Relaxed crystal structures

Tb3OsSi3 (C2/m), relaxed in r2SCAN:
{"group": "C2/m", "cell": {"a": 10.655, "b": 4.236, "c": 13.583, "beta": 111.18}, "sites": [["Tb", "4i", 0.0191, 0, 0.3749], ["Tb", "4i", 0.1028, 0, 0.9206], ["Tb", "4i", 0.245, 0, 0.2289], ["Os", "4i", 0.2525, 0, 0.5865], ["Si", "4i", 0.3611, 0, 0.4579], ["Si", "4i", 0.3909, 0, 0.9257], ["Si", "4i", 0.4461, 0, 0.7605]]}

Fe2Ga3 (P-3m1), relaxed in PBEsol:
{"group": "P-3m1", "cell": {"a": 4.078, "c": 4.881}, "sites": [["Fe", "2d", "1/3", "2/3", 0.111], ["Ga", "1a", 0, 0, 0], ["Ga", "2d", "1/3", "2/3", 0.6194]]}

TaMnPd6 (P4/mmm), relaxed in r2SCAN:
{"group": "P4/mmm", "cell": {"a": 3.925, "c": 7.827}, "sites": [["Ta", "1a", 0, 0, 0], ["Mn", "1b", 0, 0, 0.5], ["Pd", "1c", 0.5, 0.5, 0], ["Pd", "1d", 0.5, 0.5, 0.5], ["Pd", "4i", 0, 0.5, 0.2442]]}
